Relaxed crystal structures

CeNiGeN (P4/nmm), relaxed in r2SCAN:
{"group": "P4/nmm", "origin": 2, "cell": {"a": 3.787, "c": 8.563}, "sites": [["Ce", "2c", 0.25, 0.25, 0.3483], ["Ni", "2a", 0.75, 0.25, 0], ["Ge", "2c", 0.25, 0.25, 0.8461], ["N", "2c", 0.25, 0.25, 0.6211]]}

TiWGeC (P63mc), relaxed in r2SCAN:
{"group": "P6_3mc", "cell": {"a": 3.146, "c": 12.312}, "sites": [["Ti", "2b", "1/3", "2/3", 0.0913], ["W", "2b", "1/3", "2/3", 0.4095], ["Ge", "2b", "1/3", "2/3", 0.7531], ["C", "2a", 0, 0, 0.0007]]}

TaVGeC (P-6m2), relaxed in r2SCAN:
{"group": "P-6m2", "cell": {"a": 3.136, "c": 12.202}, "sites": [["Ta", "2h", "1/3", "2/3", 0.1662], ["V", "2i", "2/3", "1/3", 0.3472], ["Ge", "1e", "2/3", "1/3", 0], ["Ge", "1d", "1/3", "2/3", 0.5], ["C", "2g", 0, 0, 0.265]]}

TaVGeC (P63mc), relaxed in PBE:
{"group": "P6_3mc", "cell": {"a": 3.134, "c": 12.405}, "sites": [["Ta", "2b", "1/3", "2/3", 0.0977], ["V", "2b", "1/3", "2/3", 0.4184], ["Ge", "2b", "1/3", "2/3", 0.7661], ["C", "2a", 0, 0, -0.0005]]}
